Relaxed surfaces of Rb2SnP2 (Ibam)

Miller indices refer to the conventional cell with roughly a = 7.3 Å, b = 13.9 Å, c = 6.7 Å. A slab's termination, or an adsorbate's site, needn't be the most stable one. Unless it was free, the lattice is the bulk crystal's, which may come from another functional.

A (010) slab (8 P, 8 Rb and 4 Sn atoms), relaxed in r2SCAN:
20
Lattice="6.7489 0 0 0 7.3676 0 0 0 26.8519" pbc="T T F"
Rb 3.374 1.265 7.965
Rb 0 6.102 7.965
P 0 2.363 8.609
P 3.374 5.005 8.609
Sn 1.687 3.684 9.995
Sn 5.062 3.684 9.995
P 3.374 2.35 11.354
P 0 5.017 11.354
Rb 0 1.138 12.012
Rb 3.374 6.229 12.012
Rb 3.374 2.545 14.84
Rb 0 4.822 14.84
P 0 1.334 15.498
P 3.374 6.034 15.498
Sn 1.687 0 16.857
Sn 5.062 0 16.857
P 3.374 1.321 18.243
P 0 6.047 18.243
Rb 0 2.418 18.887
Rb 3.374 4.949 18.887

A (110) slab (8 P, 8 Rb and 4 Sn atoms), relaxed in r2SCAN:
20
Lattice="6.7489 0 0 3.3745 7.811 0 0 0 28.7953" pbc="T T F"
Rb 6.749 0.561 8.151
P 3.374 0.529 9.346
Rb 6.749 4.823 9.936
P 3.374 5.991 10.615
Sn 5.075 7.795 11.184
Sn 8.423 7.795 11.184
P 6.749 1.837 11.631
Rb 3.374 3.005 12.319
P 6.749 7.218 13.011
Rb 6.749 4.04 14.432
Rb 3.374 7.245 14.363
P 3.374 4.067 15.785
Rb 3.374 0.47 16.477
P 6.749 1.638 17.164
Sn 1.7 3.49 17.611
Sn 5.049 3.49 17.611
P 6.749 5.295 18.18
Rb 3.374 6.462 18.859
P 3.374 2.946 19.449
Rb 6.749 2.913 20.644

A (130) slab (12 P, 12 Rb and 6 Sn atoms), relaxed in r2SCAN:
30
Lattice="6.7489 0 0 3.3745 13.0221 0 0 0 29.8313" pbc="T T F"
Rb 6.749 5.88 8.032
P 3.374 6.045 9.213
P 6.749 8.222 10.647
Rb 3.374 9.439 10.624
Sn 1.692 6.351 11.093
Sn 5.057 6.351 11.093
Rb 3.374 3.121 11.308
P 6.749 4.479 11.346
Rb 6.749 11.372 12.024
P 3.374 6.712 12.974
P 3.374 12.025 13.059
Rb 6.749 7.409 14.15
P 3.374 1.28 14.306
Rb 6.749 2.681 14.297
Sn 5.04 12.505 14.916
Sn 8.458 12.505 14.916
Rb 3.374 9.307 15.535
P 6.749 10.709 15.525
Rb 3.374 4.58 15.681
P 3.374 12.986 16.772
P 6.749 5.276 16.857
Rb 3.374 0.617 17.807
P 3.374 7.509 18.485
Rb 6.749 8.867 18.523
Sn 1.683 5.637 18.738
Sn 5.066 5.637 18.738
Rb 6.749 2.549 19.207
P 3.374 3.766 19.185
P 6.749 5.943 20.618
Rb 3.374 6.108 21.799

A (100) slab (12 P, 12 Rb and 6 Sn atoms), relaxed in r2SCAN:
30
Lattice="6.7489 0 0 0 13.7756 0 0 0 28.3501" pbc="T T F"
Rb 0 4.902 8.116
Rb 3.374 8.873 8.116
P 3.374 5.561 9.114
P 0 8.215 9.114
Sn 1.687 6.888 10.491
Sn 5.062 6.888 10.491
Rb 0 2.025 11.717
Rb 3.374 11.751 11.717
P 0 5.489 11.79
P 3.374 8.287 11.79
P 3.374 1.357 12.836
P 0 12.419 12.836
Rb 3.374 4.794 12.952
Rb 0 8.982 12.952
Sn 1.687 0 14.175
Sn 5.062 0 14.175
Rb 0 4.794 15.398
Rb 3.374 8.982 15.398
P 0 1.357 15.514
P 3.374 12.419 15.514
Rb 3.374 2.025 16.633
P 3.374 5.489 16.56
P 0 8.287 16.56
Rb 0 11.751 16.633
Sn 1.687 6.888 17.86
Sn 5.062 6.888 17.86
P 0 5.561 19.236
P 3.374 8.215 19.236
Rb 3.374 4.902 20.234
Rb 0 8.873 20.234
